Relaxed structures: Fddd Ag2SO4(001) on P63mc ZnO(11-20)

2 cells of Ag2SO4(001) on 2 of ZnO(11-20), with [100] along [1-100]; the film is strained by +2.5% and −3.0% in the plane and +0.6% along its normal. The learned potential PET-MAD placed the film on the substrate, for up to three pairs of terminations. DFT then relaxed up to 6 Å on each side of the interface, with the rest of the substrate held and the rest of the film rigid, and the same atoms of each slab alone.

The interface (24 Ag, 104 O, 12 S and 56 Zn atoms), relaxed in r2SCAN+rVV10:
196
Lattice="0 5.5981 0 -10.4037 0 0 0 0 53.76" pbc="T T F"
O -7.161 0.98 6.707
O -1.96 0.98 6.707
O -9.762 4.628 6.709
O -4.56 4.628 6.709
Zn -5.339 0.711 6.952
Zn -0.137 0.711 6.952
Zn -7.939 4.895 6.955
Zn -2.737 4.895 6.955
O -9.773 1.843 8.328
O -4.571 1.843 8.328
Zn -7.803 1.911 8.277
Zn -2.601 1.911 8.277
Zn -5.202 3.692 8.276
Zn 0 3.692 8.276
O -7.171 3.761 8.327
O -1.97 3.761 8.327
O -7.186 0.95 9.925
O -1.984 0.95 9.925
O -9.786 4.651 9.926
O -4.584 4.651 9.926
Zn -5.211 0.916 9.959
Zn -0.009 0.916 9.959
Zn -7.811 4.683 9.96
Zn -2.61 4.683 9.96
O -9.776 1.866 11.547
Zn -7.801 1.866 11.547
O -4.574 1.866 11.547
Zn -2.599 1.866 11.547
Zn -10.402 3.732 11.547
O -7.175 3.732 11.547
Zn -5.2 3.732 11.547
O -1.974 3.732 11.547
Zn -10.402 0.933 13.164
O -7.175 0.933 13.164
Zn -5.2 0.933 13.164
O -1.974 0.933 13.164
O -9.776 4.665 13.164
Zn -7.801 4.665 13.164
O -4.574 4.665 13.164
Zn -2.599 4.665 13.164
O -9.776 1.866 14.78
Zn -7.801 1.866 14.78
O -4.574 1.866 14.78
Zn -2.599 1.866 14.78
Zn -10.402 3.732 14.78
O -7.175 3.732 14.78
Zn -5.2 3.732 14.78
O -1.974 3.732 14.78
Zn -10.402 0.933 16.396
O -7.175 0.933 16.396
Zn -5.2 0.933 16.396
O -1.974 0.933 16.396
O -9.776 4.665 16.396
Zn -7.801 4.665 16.396
O -4.574 4.665 16.396
Zn -2.599 4.665 16.396
O -9.776 1.866 18.012
Zn -7.801 1.866 18.012
O -4.574 1.866 18.012
Zn -2.599 1.866 18.012
Zn -10.402 3.732 18.012
O -7.175 3.732 18.012
Zn -5.2 3.732 18.012
O -1.974 3.732 18.012
Zn -10.402 0.933 19.628
O -7.175 0.933 19.628
Zn -5.2 0.933 19.628
O -1.974 0.933 19.628
O -9.776 4.665 19.628
Zn -7.801 4.665 19.628
O -4.574 4.665 19.628
Zn -2.599 4.665 19.628
O -9.776 1.866 21.244
Zn -7.801 1.866 21.244
O -4.574 1.866 21.244
Zn -2.599 1.866 21.244
Zn -10.402 3.732 21.244
O -7.175 3.732 21.244
Zn -5.2 3.732 21.244
O -1.974 3.732 21.244
Zn -5.206 0.911 22.836
O -1.966 0.927 22.843
O -9.777 4.686 22.846
O -7.178 0.948 22.863
Zn -10.395 0.956 22.88
Zn -7.807 4.68 22.852
O -4.57 4.651 22.86
Zn -2.594 4.665 22.855
O -4.57 1.831 24.439
Zn -2.597 1.866 24.444
Zn -5.212 3.686 24.447
O -9.772 1.916 24.473
Zn -7.807 1.92 24.452
O -1.971 3.729 24.469
Zn -10.395 3.781 24.477
O -7.181 3.787 24.487
Zn -5.218 0.842 26.035
O -1.899 0.919 26.028
O -7.178 1.027 26.095
O -4.58 4.584 26.089
Zn -2.606 4.689 26.061
O -9.793 4.762 26.072
Zn -7.825 4.761 26.105
Zn -10.332 1.044 26.178
O -4.438 1.724 27.547
Zn -2.548 1.956 27.513
Zn -7.837 2.101 27.586
Zn -5.276 3.445 27.554
Zn -0.15 3.835 27.624
O -9.74 2.098 27.7
O -2.096 3.796 27.744
O -7.136 3.91 27.692
Ag -3.71 5.247 28.829
O -10.099 4.976 29.228
O -1.641 0.866 29.284
O -7.019 1.569 29.441
O -5.271 3.299 29.721
Ag -7.471 4.808 29.813
S -0.709 0.044 30.121
Ag -9.23 2.688 30.129
S -5.857 2.034 30.294
Ag -2.852 2.845 30.257
O -4.858 0.97 30.357
O -1.466 4.623 30.87
O -10.38 0.915 31.047
O -6.378 2.391 31.617
O -7.769 4.99 32.2
O -9.4 3.237 32.416
O -2.636 2.186 32.495
O -3.81 0.062 32.7
S -8.5 4.139 33.191
Ag -5.24 3.979 33.259
Ag -1.384 4.134 33.31
Ag -6.569 0.996 33.42
S -3.255 1.206 33.438
Ag -0.06 1.36 33.364
O -7.543 3.369 34.025
O -9.332 4.981 34.094
O -4.303 1.904 34.237
O -2.179 0.717 34.358
O -6.731 0.757 35.654
O -10.167 1.894 35.651
O -1.529 3.556 35.654
O -4.965 4.693 35.651
Ag -7.809 2.714 36.528
Ag -3.882 2.735 36.528
S -0.645 2.724 36.512
Ag -9.084 5.534 36.528
S -5.847 5.523 36.512
Ag -2.607 5.513 36.528
O -4.995 0.78 37.375
O -1.497 1.87 37.375
O -10.197 3.579 37.375
O -6.699 4.669 37.375
O -9.305 0.474 38.841
O -7.596 2.178 38.841
O -4.104 3.273 38.841
O -2.395 4.977 38.841
S -8.45 1.325 39.704
Ag -5.214 1.316 39.689
Ag -1.28 1.331 39.69
Ag -6.481 4.13 39.69
S -3.248 4.124 39.704
Ag -0.012 4.115 39.689
O -7.57 0.49 40.562
O -9.33 2.158 40.564
O -2.368 3.289 40.562
O -4.128 4.957 40.564
O -1.529 0.757 41.998
O -4.965 1.894 41.996
O -6.731 3.556 41.998
O -10.167 4.693 41.996
S -5.846 2.725 42.857
Ag -2.617 2.689 42.94
Ag -9.077 2.767 42.938
Ag -7.819 5.488 42.94
S -0.644 5.524 42.857
Ag -3.876 5.566 42.938
O -10.197 0.79 43.714
O -6.694 1.862 43.718
O -4.995 3.589 43.714
O -1.492 4.661 43.718
O -4.091 0.44 45.313
O -2.397 2.203 45.314
O -9.293 3.239 45.313
O -7.599 5.002 45.314
Ag -10.348 1.267 46.089
Ag -6.55 1.38 46.09
Ag -5.146 4.066 46.089
Ag -1.348 4.179 46.09
S -3.246 1.322 46.19
S -8.447 4.121 46.19
O -2.345 0.495 47.025
O -4.149 2.152 47.02
O -7.547 3.294 47.025
O -9.351 4.951 47.02

The strained slab of Fddd Ag2SO4(001) alone (24 Ag, 48 O and 12 S atoms), relaxed in r2SCAN+rVV10:
84
Lattice="0 5.5981 0 -10.4037 0 0 0 0 32" pbc="T T F"
O -10.219 5.129 7.081
O -1.931 0.753 7.344
O -4.806 2.284 7.42
O -7.228 2.281 7.567
O -6.009 4.377 7.699
Ag -7.979 0.076 8.036
S -0.789 0.117 8.042
Ag -4.086 5.594 7.966
S -5.985 2.925 8.069
Ag -9.389 3.139 8.096
Ag -2.764 3.014 8.158
O -0.075 1.123 8.881
O -1.306 4.611 8.922
O -5.891 2.789 9.537
O -3.929 0.434 10.374
O -7.802 5.17 10.385
O -2.532 2.398 10.471
O -9.127 3.155 10.471
Ag -5.123 4.271 11.24
Ag -6.568 1.309 11.262
Ag -0.025 1.339 11.267
S -3.269 1.404 11.291
S -8.435 4.176 11.298
Ag -1.278 4.231 11.288
O -4.288 2.079 12.135
O -7.402 3.535 12.149
O -2.301 0.687 12.172
O -9.43 4.867 12.17
O -6.736 0.817 13.59
O -10.172 1.954 13.587
O -1.534 3.616 13.59
O -4.97 4.753 13.587
S -0.65 2.785 14.448
S -5.852 5.584 14.448
Ag -7.814 2.774 14.464
Ag -3.888 2.795 14.464
Ag -9.089 5.594 14.464
Ag -2.612 5.573 14.464
O -5 0.84 15.311
O -1.502 1.93 15.311
O -10.202 3.639 15.311
O -6.704 4.729 15.311
O -9.31 0.534 16.777
O -7.601 2.238 16.777
O -4.109 3.333 16.777
O -2.4 5.037 16.777
S -8.455 1.385 17.64
Ag -5.219 1.376 17.625
Ag -1.285 1.391 17.625
Ag -6.487 4.19 17.625
S -3.253 4.184 17.64
Ag -0.017 4.175 17.625
O -7.575 0.55 18.498
O -9.335 2.219 18.5
O -2.373 3.349 18.498
O -4.134 5.018 18.5
O -1.534 0.817 19.934
O -4.97 1.954 19.932
O -6.736 3.616 19.934
O -10.172 4.753 19.932
S -5.851 2.785 20.793
S -0.649 5.584 20.793
Ag -3.881 0.028 20.874
Ag -2.622 2.749 20.876
Ag -9.082 2.827 20.874
Ag -7.824 5.548 20.876
O -10.202 0.85 21.65
O -5 3.649 21.65
O -6.699 1.922 21.654
O -1.497 4.721 21.654
O -4.096 0.5 23.249
O -9.298 3.299 23.249
O -2.402 2.264 23.25
O -7.604 5.063 23.25
Ag -10.353 1.327 24.025
Ag -6.555 1.44 24.026
Ag -5.151 4.126 24.025
Ag -1.353 4.239 24.026
S -3.251 1.383 24.126
S -8.453 4.182 24.126
O -2.35 0.555 24.961
O -4.154 2.212 24.956
O -7.552 3.354 24.961
O -9.356 5.011 24.956
